Relaxed surfaces of ZrP2 (P4/nmm)

Miller indices refer to the conventional cell with roughly a = 3.6 Å, c = 7.8 Å. A slab's termination, or an adsorbate's site, needn't be the most stable one. Unless it was free, the lattice is the bulk crystal's, which may come from another functional.

A (001) slab (8 P and 4 Zr atoms), relaxed in r2SCAN:
12
Lattice="3.5666 0 0 0 3.5666 0 0 0 29.0828" pbc="T T F"
P 2.675 2.675 7.531
Zr 0.892 0.892 8.441
P 2.675 0.892 10.557
P 0.892 2.675 10.557
Zr 2.675 2.675 12.672
P 0.892 0.892 13.618
P 2.675 2.675 15.465
Zr 0.892 0.892 16.41
P 2.675 0.892 18.526
P 0.892 2.675 18.526
Zr 2.675 2.675 20.642
P 0.892 0.892 21.552
